Relaxed surfaces of VCu3O4 (I-42m)

Miller indices refer to the conventional cell with roughly a = 4.5 Å, c = 8.9 Å. A slab's termination, or an adsorbate's site, needn't be the most stable one. Unless it was free, the lattice is the bulk crystal's, which may come from another functional.

A (110) slab (12 Cu, 16 O and 4 V atoms), relaxed in r2SCAN with the first 12 atoms held:
32
Lattice="5.4969 0 0 -1.7572 5.2085 0 0 0 27.384" pbc="T T F"
Cu 0 0 12.089
O 0.208 2.027 12.089
V 1.87 2.604 12.089
O 1.885 4.363 12.089
O 2.693 2.013 13.527
Cu 2.748 0 13.692
Cu -0.879 2.604 13.692
O -0.934 4.618 13.857
V 0 0 15.295
O 0.016 1.759 15.295
Cu 1.87 2.604 15.295
O 2.078 4.632 15.295
O 3.927 4.321 7.229
Cu -0.701 2.894 7.809
O 0.36 1.609 8.466
V 3.566 5.154 8.661
O 1.903 4.871 8.991
Cu 1.446 3.037 9.098
O -1.091 4.76 10.179
Cu 2.585 0.094 10.639
O 2.729 2.097 10.664
Cu -0.754 3.005 10.773
Cu 2.873 0.401 16.611
Cu 4.455 2.698 16.745
O -0.898 4.701 16.72
O 2.536 2.155 17.205
Cu 5.073 0.433 18.286
O 0.033 2.266 18.392
V 1.697 2.549 18.723
O 2.23 4.214 18.918
Cu 2.926 0.29 19.575
O 2.057 1.717 20.155

A (110) slab (12 Cu, 16 O and 4 V atoms), relaxed in r2SCAN with the first 12 atoms held:
32
Lattice="5.4969 0 0 -1.7572 5.2085 0 0 0 27.2186" pbc="T T F"
Cu 0 0 12.089
O 0.208 2.027 12.089
V 1.87 2.604 12.089
O 1.885 4.363 12.089
O 2.693 2.013 13.527
Cu 2.748 0 13.692
Cu -0.879 2.604 13.692
O -0.934 4.618 13.857
V 0 0 15.295
O 0.016 1.759 15.295
Cu 1.87 2.604 15.295
O 2.078 4.632 15.295
O -0.481 4.292 7.612
Cu 2.92 0.281 7.753
Cu 4.407 2.352 7.753
Cu 2.208 2.362 8.715
O 0.388 1.543 8.832
O 2.401 4.348 8.832
V -1.412 4.961 8.898
Cu 3.076 0.043 10.294
Cu 4.682 2.28 10.294
O -0.712 4.458 10.411
O 2.76 1.965 10.76
O -0.874 4.574 16.623
O 2.751 1.971 16.935
Cu -0.813 2.666 17.076
Cu 0.953 5.127 17.076
O 0.323 1.964 18.521
V 1.982 2.524 18.486
O 1.982 4.274 18.521
Cu 4.52 0.701 18.96
O 2.943 1.834 19.629

A (112) slab (12 Cu, 16 O and 4 V atoms), relaxed in r2SCAN with the first 12 atoms held:
32
Lattice="5.4969 0 0 0 6.412 0 0 0 24.7222" pbc="T T F"
V 1.757 0 10.475
Cu 4.506 1.603 10.475
Cu 1.757 3.206 10.475
Cu 4.506 4.809 10.475
O 1.742 0 12.234
O 4.561 1.768 12.488
O 1.549 3.206 12.502
O 4.561 4.644 12.488
Cu 5.384 0 13.079
Cu 2.636 1.603 13.079
V 5.384 3.206 13.079
Cu 2.636 4.809 13.079
O 3.108 1.797 7.141
O 3.108 4.615 7.141
Cu 3.108 0 7.238
O 0.085 3.206 7.412
V 3.92 3.206 7.802
Cu 1.399 1.856 8.038
Cu 1.399 4.556 8.038
O 3.725 3.206 9.55
O 0.923 1.443 9.879
O 0.923 4.969 9.879
O 3.419 0 10.012
O 5.293 3.206 14.85
O 0.038 0 15.154
O 2.933 1.376 15.211
Cu 1.04 1.769 15.244
Cu 1.04 4.643 15.244
O 2.933 5.036 15.211
Cu 3.124 3.206 15.329
V 3.89 0 15.849
O 3.972 0 17.432

A (213) slab (21 Cu, 28 O and 7 V atoms), relaxed in r2SCAN with the first 22 atoms held:
56
Lattice="5.4969 0 0 1.8699 9.9643 0 0 0 27.2584" pbc="T T F"
O 6.431 6.37 11.383
V 1.757 4.828 11.578
O 3.612 8.143 11.599
Cu 4.506 6.375 11.997
O 6.431 9.784 12.307
Cu 1.757 7.922 12.416
O 1.549 1.203 12.697
Cu 4.506 9.47 12.835
O 4.561 2.595 13.059
V 5.384 1.053 13.253
O 1.742 4.368 13.275
Cu 2.636 2.6 13.672
O 4.561 6.009 13.983
Cu 5.384 4.147 14.091
O 1.549 7.393 14.372
Cu 2.636 5.695 14.51
O 4.561 8.784 14.735
V 5.384 7.242 14.929
O 5.369 0.593 14.951
Cu 2.636 8.789 15.348
O 2.691 2.233 15.659
Cu 3.514 0.372 15.767
O 3.257 1.153 7.258
Cu 1.501 1.506 7.54
O 5.581 2.624 7.752
O 3.109 3.938 8.011
V 3.939 2.379 8.195
Cu 3.054 5.678 8.483
O 2.981 7.449 8.824
Cu 1.417 3.69 8.901
O 5.407 8.654 9.514
O 1.217 0.264 9.746
Cu 6.77 7.293 9.674
O 3.901 1.793 9.883
V 3.744 8.622 9.897
Cu 6.727 9.939 10.018
Cu 2.032 1.889 10.676
O 0.831 3.58 10.726
Cu 4.274 3.254 11.116
O 3.429 4.984 11.151
O 5.123 3.573 16.022
Cu 1.034 4.66 16.457
O 2.823 5.115 16.507
Cu 0.522 1.046 16.611
V 3.499 3.457 16.609
O 5.388 6.729 16.621
Cu 3.45 6.929 17.136
Cu 6.635 7.933 17.458
O 5.222 9.43 17.848
Cu 4.119 1.145 18.294
O 3.614 3.046 18.323
O 2.707 8.072 18.44
O 0.68 1.003 18.482
Cu 1.967 2.294 18.563
V 3.696 9.496 18.804
O 4.07 9.497 20.343

A (101) slab (18 Cu, 24 O and 6 V atoms), relaxed in r2SCAN with the first 18 atoms held:
48
Lattice="5.4969 0 0 -1.7572 8.2609 0 0 0 26.6883" pbc="T T F"
Cu 3.627 3.335 11.323
Cu 0 7.465 11.323
O 0.934 0.95 11.979
O 2.804 5.08 11.979
Cu 4.506 0.449 12.333
Cu 0.879 4.579 12.333
O 3.419 2.057 12.896
O -0.208 6.187 12.896
V 1.757 1.693 13.344
V 3.627 5.823 13.344
O 0.934 3.181 13.792
O 2.804 7.312 13.792
Cu 4.506 2.937 14.355
Cu 0.879 7.068 14.355
O 1.742 0.584 14.709
O 3.612 4.715 14.709
Cu 5.384 0.051 15.366
Cu 1.757 4.181 15.366
O -0.725 4.169 7.922
O 2.65 0.021 7.998
Cu 1.717 6.646 8.094
O 5.166 1.172 8.675
Cu 3.203 3.544 8.675
O 1.828 4.945 8.745
Cu -1.119 7.845 8.813
V 0.128 4.735 9.237
V 3.566 0.77 9.27
O 2.649 2.17 9.834
O -0.636 6.259 9.75
Cu 0.648 1.795 10.216
Cu 2.956 6.4 10.359
O 0.055 3.71 10.675
O 1.831 7.972 10.715
O 4.401 1.717 15.985
O 0.892 5.885 15.983
Cu -0.971 5.813 16.323
Cu 2.503 1.098 16.469
O 1.373 2.782 16.839
O 3.141 6.97 16.984
V -0.269 2.358 17.409
V 1.486 6.674 17.499
Cu -0.923 7.84 17.89
O 0.89 8.212 18.028
O 4.159 3.657 18.054
Cu 2.257 3.974 18.08
O -0.102 1.182 18.551
Cu -0.074 4.815 18.624
O 1.555 5.603 18.896
